Relaxed structures from a DFT study of the reaction MoF6 → MoF5* + F* (dissociative adsorption) on bare α-Al2O3(0001)

They can include metastable forms and reference structures, such as a clean host or a free molecule. Learned potentials proposed many of the starting structures, and made any amorphous part.

A slab (Al56F6MoO84), relaxed in r2SCAN+rVV10 with the first 35 atoms held:
147
Lattice="12.5758 0 0 -6.2879 10.891 0 0 0 25" pbc="T T F"
Al 0.001 0 6
Al 8.085 1.556 6
Al 3.594 3.112 6
Al -0.897 4.668 6
Al 7.187 6.224 6
Al 2.696 7.78 6
Al -1.796 9.335 6
O 11.002 0.59 6.137
O 1.299 1.069 6.137
O 3.871 1.453 6.137
O 6.511 2.146 6.137
O 9.383 2.625 6.137
O -0.621 3.009 6.137
O 2.019 3.702 6.137
O 4.892 4.181 6.137
O 7.464 4.565 6.137
O -2.472 5.258 6.137
O 0.401 5.737 6.137
O 2.972 6.121 6.137
O 5.612 6.814 6.137
O -4.091 7.293 6.137
O -1.519 7.677 6.137
O 1.121 8.369 6.137
O 3.994 8.848 6.137
O 6.565 9.233 6.137
O -3.37 9.925 6.137
O -0.498 10.404 6.137
O 2.074 10.789 6.137
Al 5.391 1.038 7.002
Al 0.899 2.594 7.002
Al 8.984 4.149 7.002
Al 4.492 5.705 7.002
Al 0.001 7.261 7.002
Al -4.491 8.817 7.002
Al 3.594 10.373 7.002
Al 2.699 0.518 7.282
Al 10.78 2.074 7.281
Al 6.286 3.631 7.282
Al 1.798 5.183 7.28
Al -2.695 6.744 7.283
Al 5.391 8.3 7.283
Al 0.895 9.852 7.283
O 4.281 0.053 8.28
O 6.792 0.547 8.278
O 9.592 0.93 8.291
O -0.22 1.619 8.283
O 2.299 2.11 8.278
O 5.107 2.486 8.268
O 7.87 3.176 8.281
O 10.379 3.673 8.285
O 0.614 4.049 8.268
O 3.385 4.732 8.271
O 5.892 5.235 8.276
O 8.699 5.603 8.283
O -1.118 6.288 8.282
O 1.403 6.779 8.281
O 4.202 7.154 8.27
O 6.968 7.843 8.283
O -3.09 8.339 8.285
O -0.291 8.706 8.283
O 2.475 9.405 8.284
O 4.992 9.903 8.295
O -4.772 10.271 8.277
Al 2.697 7.782 9.14
Al 0.019 0.004 9.171
Al 8.069 1.547 9.153
Al 3.604 3.107 9.166
Al -0.892 4.68 9.159
Al 7.185 6.224 9.17
Al -1.793 9.332 9.189
Al 5.382 1.016 9.594
Al 0.938 2.598 9.6
Al 8.963 4.167 9.599
Al 4.485 5.694 9.578
Al -0.009 7.261 9.595
Al -4.48 8.818 9.586
Al 3.578 10.36 9.631
O 3.875 1.653 10.448
O 6.686 2.021 10.446
O -0.601 3.246 10.417
O 2.221 3.613 10.427
O 7.443 4.792 10.449
O 3.807 8.711 10.442
O 6.57 9.462 10.447
O 8.39 0.12 10.535
O 11.158 0.507 10.508
O 1.053 0.978 10.495
O 9.199 2.495 10.453
O 4.715 4.082 10.461
O -2.296 5.11 10.509
O 0.207 5.635 10.474
O 2.994 6.316 10.502
O 5.751 6.713 10.489
O 8.289 7.192 10.476
O -1.521 7.868 10.493
O 1.291 8.262 10.456
O -3.206 9.816 10.484
O -0.674 10.296 10.496
Al 10.815 2.144 11.179
Al 6.276 3.634 11.449
Al 5.417 8.346 11.365
Al 2.664 0.536 11.481
Al 1.774 5.129 11.483
Al -2.709 6.719 11.5
Al 0.943 9.848 11.558
Al 8.042 1.549 11.727
Al 3.58 3.1 11.735
Al 2.615 7.748 11.667
Al 12.517 0.031 11.807
Al -0.874 4.648 11.766
Al 7.181 6.221 11.754
Al -1.799 9.333 11.768
O 2.434 2.01 12.519
O 7.685 3.096 12.518
O 5.111 2.686 12.594
O 10.482 3.445 12.584
O 0.618 4.167 12.585
O 3.195 4.636 12.614
O 6.035 5.137 12.618
O 8.69 5.783 12.623
O 1.543 6.638 12.598
O 6.762 7.762 12.591
O -2.943 8.224 12.626
O -0.28 8.892 12.642
O 2.333 9.242 12.627
O 5.123 9.772 12.575
O -4.816 10.49 12.632
O -2.208 10.857 12.628
O 6.965 0.458 12.651
O -0.469 1.65 12.724
O -1.311 6.145 12.656
O 4.143 7.436 12.745
Al 5.374 1.034 12.826
Al 4.464 5.733 12.787
Al -0.021 7.232 12.841
Al -4.514 8.833 12.805
O 9.576 1.201 12.913
Al 8.893 4.162 13.084
Al 1.058 2.649 13.323
Al 3.821 9.14 13.511
Mo 10.617 1.926 14.156
F 9.181 3.505 14.657
F 11.705 0.627 14.858
F 1.344 2.497 14.946
F -0.978 3.304 14.882
F 3.816 9.149 15.153
F 9.586 1.346 15.549

A slab (Al56F6MoO84), relaxed in r2SCAN+rVV10 with the first 35 atoms held:
147
Lattice="12.5758 0 0 -6.2879 10.891 0 0 0 25" pbc="T T F"
Al 0.001 0 6
Al 8.085 1.556 6
Al 3.594 3.112 6
Al -0.897 4.668 6
Al 7.187 6.224 6
Al 2.696 7.78 6
Al -1.796 9.335 6
O 11.002 0.59 6.137
O 1.299 1.069 6.137
O 3.871 1.453 6.137
O 6.511 2.146 6.137
O 9.383 2.625 6.137
O -0.621 3.009 6.137
O 2.019 3.702 6.137
O 4.892 4.181 6.137
O 7.464 4.565 6.137
O -2.472 5.258 6.137
O 0.401 5.737 6.137
O 2.972 6.121 6.137
O 5.612 6.814 6.137
O -4.091 7.293 6.137
O -1.519 7.677 6.137
O 1.121 8.369 6.137
O 3.994 8.848 6.137
O 6.565 9.233 6.137
O -3.37 9.925 6.137
O -0.498 10.404 6.137
O 2.074 10.788 6.137
Al 5.39 1.038 7.002
Al 0.899 2.594 7.002
Al 8.984 4.149 7.002
Al 4.492 5.705 7.002
Al 0.001 7.261 7.002
Al -4.49 8.817 7.002
Al 3.594 10.373 7.002
Al 2.695 0.52 7.283
Al 10.783 2.073 7.278
Al 6.285 3.632 7.284
Al 1.799 5.186 7.284
Al -2.695 6.744 7.284
Al 5.39 8.299 7.285
Al 0.899 9.85 7.284
O 4.276 0.06 8.286
O 6.786 0.556 8.279
O 9.588 0.935 8.276
O -0.214 1.621 8.268
O 2.306 2.118 8.28
O 5.102 2.488 8.285
O 7.872 3.171 8.287
O 10.379 3.673 8.283
O 0.618 4.053 8.27
O 3.385 4.733 8.277
O 5.898 5.225 8.284
O 8.693 5.599 8.285
O -1.114 6.289 8.283
O 1.402 6.788 8.288
O 4.206 7.153 8.279
O 6.971 7.839 8.281
O -3.089 8.338 8.285
O -0.289 8.714 8.288
O 2.475 9.4 8.287
O 4.992 9.896 8.278
O -4.776 10.266 8.273
Al 8.079 1.542 9.143
Al 0.004 0.004 9.158
Al 3.596 3.121 9.185
Al -0.887 4.676 9.165
Al 7.184 6.226 9.18
Al 2.702 7.776 9.182
Al -1.8 9.333 9.184
Al 5.37 1.033 9.586
Al 0.929 2.595 9.593
Al 8.983 4.153 9.576
Al 4.486 5.704 9.587
Al 0.005 7.266 9.591
Al -4.495 8.82 9.586
Al 3.588 10.36 9.606
O 11.162 0.501 10.445
O -0.599 3.244 10.414
O 8.367 0.12 10.49
O 1.097 0.963 10.452
O 3.87 1.658 10.488
O 6.675 2.038 10.466
O 9.21 2.502 10.495
O 2.212 3.602 10.456
O 4.708 4.09 10.485
O 7.483 4.757 10.494
O -2.306 5.139 10.485
O 0.213 5.648 10.485
O 2.982 6.322 10.49
O 5.784 6.695 10.483
O 8.296 7.196 10.48
O -1.508 7.883 10.489
O 1.293 8.265 10.497
O 3.8 8.733 10.457
O 6.562 9.441 10.461
O -3.202 9.813 10.483
O -0.682 10.317 10.495
Al 10.873 2.12 11.318
Al 2.659 0.537 11.489
Al 6.265 3.633 11.481
Al 1.787 5.161 11.495
Al -2.697 6.742 11.481
Al 5.373 8.313 11.462
Al 0.914 9.849 11.502
Al 12.551 0.007 11.733
Al 8.027 1.55 11.687
Al 3.546 3.098 11.776
Al -0.881 4.656 11.76
Al 7.18 6.232 11.765
Al 2.695 7.79 11.765
Al -1.804 9.343 11.765
O 6.972 0.459 12.635
F 9.558 1.029 12.648
O -0.459 1.529 12.577
O 2.397 2.012 12.613
O 5.097 2.688 12.621
O 7.703 3.041 12.619
O 10.539 3.501 12.557
O 0.615 4.192 12.605
O 3.188 4.632 12.638
O 6.066 5.111 12.628
O 8.702 5.807 12.628
O -1.303 6.173 12.632
O 1.57 6.67 12.628
O 4.213 7.37 12.635
O 6.776 7.759 12.62
O -2.925 8.229 12.627
O -0.278 8.92 12.635
O 2.326 9.33 12.644
O 5.128 9.798 12.561
O -4.796 10.479 12.611
O -2.214 10.863 12.637
Al 8.981 4.146 12.698
Al 4.486 5.705 12.746
Al 5.38 1.031 12.772
Al -0.008 7.254 12.762
Al -4.501 8.826 12.768
Al 0.842 2.561 13.122
Al 3.636 10.256 13.218
F 0.543 2.369 14.879
F 3.891 10.727 14.87
F -6.218 10.832 15.113
O 10.522 2.334 15.167
Mo 11.599 1.27 15.833
F 10.72 0.434 17.194
F -0.145 2.172 17.18
